Relaxed surfaces of SnAg5In12 (I422)

Miller indices refer to the conventional cell with roughly a = 7.0 Å, c = 16.9 Å. A slab's termination, or an adsorbate's site, needn't be the most stable one. Unless it was free, the lattice is the bulk crystal's, which may come from another functional.

A (001) slab (10 Ag, 24 In and 2 Sn atoms), relaxed in r2SCAN with the first 22 atoms held:
36
Lattice="6.9864 0 0 0 6.9864 0 0 0 31.5682" pbc="T T F"
In 2.406 1.087 11.492
In 5.899 2.406 11.492
In 1.087 4.58 11.492
In 4.58 5.899 11.492
Ag 0 0 12.868
Ag 3.493 3.493 12.919
In 4.624 0.972 14.275
In 0.972 2.363 14.275
In 6.014 4.624 14.275
In 2.363 6.014 14.275
Ag 0 0 15.784
Sn 3.493 3.493 15.784
In 2.363 0.972 17.293
In 6.014 2.363 17.293
In 0.972 4.624 17.293
In 4.624 6.014 17.293
Ag 3.493 3.493 18.649
Ag 0 0 18.7
In 4.58 1.087 20.076
In 1.087 2.406 20.076
In 5.899 4.58 20.076
In 2.406 5.899 20.076
Sn 0 0 7.282
In 4.544 1.104 8.748
In 1.104 2.443 8.748
In 5.883 4.544 8.748
In 2.443 5.883 8.748
Ag 3.493 3.493 9.968
Ag 0 0 10.163
Ag 3.493 3.493 21.316
Ag 0 0 21.631
In 2.383 1.087 22.874
In 5.9 2.383 22.874
In 1.087 4.603 22.874
In 4.603 5.9 22.874
Ag 3.493 3.493 24.013

A (001) slab (10 Ag, 24 In and 2 Sn atoms), relaxed in r2SCAN with the first 17 atoms held:
36
Lattice="6.9864 0 0 0 6.9864 0 0 0 30.0592" pbc="T T F"
In 2.406 1.087 11.492
In 5.899 2.406 11.492
In 1.087 4.58 11.492
In 4.58 5.899 11.492
Ag 0 0 12.868
Ag 3.493 3.493 12.919
In 4.624 0.972 14.275
In 0.972 2.363 14.275
In 6.014 4.624 14.275
In 2.363 6.014 14.275
Ag 0 0 15.784
Sn 3.493 3.493 15.784
In 2.363 0.972 17.293
In 6.014 2.363 17.293
In 0.972 4.624 17.293
In 4.624 6.014 17.293
Ag 3.493 3.493 18.649
Sn 0 0 7.194
Ag 3.493 3.493 7.502
In 4.549 1.076 8.656
In 1.076 2.438 8.656
In 5.911 4.549 8.656
In 2.438 5.911 8.656
Ag 0 0 10.109
Ag 3.493 3.493 10.203
Ag 0 0 18.728
In 4.562 1.093 20.003
In 1.093 2.424 20.003
In 5.893 4.562 20.003
In 2.424 5.893 20.003
Ag 3.493 3.493 21.536
Ag 0 0 21.58
In 2.424 1.08 22.655
In 5.907 2.424 22.655
In 1.08 4.562 22.655
In 4.562 5.907 22.655

A (110) slab (15 Ag, 36 In and 3 Sn atoms), relaxed in r2SCAN with the first 18 atoms held:
54
Lattice="9.8802 0 0 -4.9401 8.5841 0 0 0 27.8458" pbc="T T F"
In 3.957 1.509 12.14
In 0.983 7.075 12.14
In -0.933 4.292 12.252
In 5.873 4.292 12.252
In 0.983 1.509 12.364
In 3.957 7.075 12.364
In 7.522 1.509 13.739
In -2.582 7.075 13.739
In 2.47 4.292 13.79
Ag 0 0 14.722
Sn 4.94 0 14.722
Ag 0 2.916 14.722
Ag 4.94 2.865 14.722
Ag 0 5.719 14.722
Ag 4.94 5.668 14.722
In 2.358 1.509 15.706
In -2.47 4.292 15.655
In 2.582 7.075 15.706
In -0.261 1.511 6.996
In 5.201 7.073 6.996
In 0.9 4.299 7.334
In 4.04 4.285 7.334
In 6.573 1.554 7.621
In -1.633 7.03 7.621
In 2.66 1.567 8.422
In 2.28 7.017 8.422
In -2.47 4.292 8.829
Ag 4.94 0 9.648
Sn 0 0 9.839
Ag 4.928 2.884 9.821
Ag 0.012 5.7 9.821
Ag -0.017 2.857 9.888
Ag 4.957 5.727 9.888
In 2.47 4.292 10.608
In 7.276 1.406 10.793
In -2.336 7.178 10.793
In 8.932 1.359 17.125
In 0.954 4.281 17.095
In 3.986 4.303 17.095
In -3.992 7.225 17.125
In 5.956 1.572 17.193
In -1.015 7.013 17.193
In 2.537 1.403 18.763
In 2.403 7.181 18.763
In -2.47 4.292 18.851
Ag -0.007 2.838 19.445
Ag 4.947 5.746 19.445
Ag 4.94 0 19.475
Ag 4.884 2.907 19.519
Ag 0.056 5.677 19.519
Sn 0 0 19.945
In 2.47 4.292 20.147
In 7.256 1.527 20.386
In -2.316 7.057 20.386

A (103) slab (15 Ag, 36 In and 3 Sn atoms), relaxed in r2SCAN with the first 18 atoms held:
54
Lattice="6.9864 0 0 -3.4932 13.5465 0 0 0 26.4702" pbc="T T F"
In -1.13 6.469 11.627
In 2.406 1.914 11.761
In 2.521 10.961 11.849
Ag 0 3.659 12.176
Ag 3.493 8.177 12.179
Ag 0 12.695 12.181
In 2.521 5.393 12.508
In 5.899 0.893 12.596
In -1.13 9.885 12.73
In 4.465 3.644 13.941
In 1.13 8.381 13.962
In -2.406 12.758 13.974
Ag 3.493 0.924 14.35
Sn 0 5.474 14.392
Ag 3.493 10.024 14.434
In 1.13 2.568 14.822
In 4.465 7.305 14.843
In 1.087 11.738 14.81
In 5.557 2.442 7.348
In 1.859 6.723 7.314
In -1.62 11.348 7.301
In 2.13 10.964 7.709
Ag 0.028 8.912 7.789
Ag -3.445 13.519 7.835
Ag 3.565 4.41 7.885
In 2.312 1.789 8.216
In -1.171 6.268 8.205
In 4.185 9.059 9.216
In 4.57 0.136 9.456
In 1.046 4.506 9.49
Ag -0.014 1.849 10.029
Ag 3.488 6.348 9.954
Sn 0.01 10.81 10.033
In 1.132 7.93 10.403
In -2.471 12.667 10.405
In 4.611 3.572 10.455
In -1.084 10.005 16.097
In 5.889 1.093 16.208
In 2.512 5.531 16.165
Ag 3.517 2.788 16.499
Ag 0.079 7.296 16.54
Ag 3.516 11.928 16.582
In 2.479 0.002 16.983
In -1.058 4.464 17.328
In 2.63 9.184 17.254
In 1.088 11.795 18.34
In 1.181 2.81 18.362
In 4.781 7.254 18.408
Ag 3.411 4.637 18.737
Ag 0.041 9.118 18.684
Sn 6.906 0.101 19.074
In 1.56 6.756 19.132
In -1.967 11.055 19.126
In 4.24 1.797 19.22

A (116) slab (25 Ag, 60 In and 5 Sn atoms), relaxed in r2SCAN with the first 24 atoms held:
90
Lattice="9.8802 0 0 0 17.1268 0 0 0 25.9298" pbc="T T F"
In 2.358 4.425 11.166
In 2.582 10.212 11.302
In 2.47 15.838 11.259
In 7.522 2.723 12.152
In 7.41 14.224 12.194
In 7.298 8.51 12.288
In 0.983 1.533 12.841
Ag 4.94 15.721 12.918
In 3.957 1.339 12.953
Ag 0 4.33 12.965
Sn 4.94 4.33 12.965
In 3.957 7.321 12.976
Ag 0 10.041 12.968
Ag 4.94 10.066 13.012
In 0.933 12.893 12.965
In 4.008 12.893 12.965
Ag 0 15.746 12.962
In 0.983 7.127 13.089
In 7.298 0.15 13.642
In 7.41 11.563 13.735
In 7.522 5.937 13.778
In 2.582 15.575 14.628
In 2.47 9.949 14.67
In 2.358 4.235 14.764
In 7.34 0.018 7.635
In 7.416 5.676 7.573
In 0.622 4.253 7.796
In 0.701 10.065 7.761
In 7.511 11.463 7.763
In 4.166 4.281 7.94
Sn 4.784 12.903 7.886
In 0.771 15.736 7.976
Ag 4.95 1.479 8.142
Ag 4.965 7.066 8.116
Ag 9.848 7.1 8.057
In 3.813 9.819 8.084
In 3.885 15.954 8.114
Ag 9.825 1.359 8.157
Ag 0.008 12.873 8.209
In 7.304 8.653 8.378
In 7.401 2.948 8.632
In 7.461 14.457 8.728
In 2.505 6.859 9.437
In 2.449 1.487 9.592
In 2.381 12.775 9.767
Ag 4.994 2.91 10.538
Ag 9.856 2.913 10.472
Ag 4.956 8.611 10.532
Sn 9.864 8.626 10.492
In 5.816 11.425 10.547
Ag 4.977 14.259 10.479
In 5.836 0.035 10.577
In 8.911 0.045 10.612
In 8.937 5.647 10.562
In 5.958 5.884 10.567
Ag 9.878 14.387 10.557
In 8.851 11.611 10.701
In 8.851 14.176 15.229
In 8.911 8.615 15.318
Ag 4.956 0.049 15.398
Sn 9.864 0.034 15.438
In 5.958 2.776 15.363
In 8.937 3.013 15.368
Ag 4.994 5.75 15.392
In 5.836 8.625 15.353
Ag 9.878 11.399 15.373
In 5.816 14.362 15.383
Ag 9.856 5.747 15.458
Ag 4.977 11.528 15.45
In 2.381 13.012 16.163
In 2.449 7.173 16.338
In 2.505 1.801 16.493
In 7.461 11.33 17.202
In 7.401 5.712 17.297
In 7.304 0.007 17.552
Ag 0.008 12.914 17.721
Ag 4.965 1.594 17.814
Ag 4.95 7.181 17.788
Ag 9.825 7.301 17.772
In 3.885 9.833 17.815
In 3.813 15.967 17.845
Ag 9.848 1.56 17.873
In 4.166 4.379 17.99
In 0.771 10.051 17.954
Sn 4.784 12.884 18.043
In 0.622 4.407 18.134
In 7.511 14.324 18.167
In 0.701 15.721 18.169
In 7.34 8.642 18.295
In 7.416 2.984 18.357
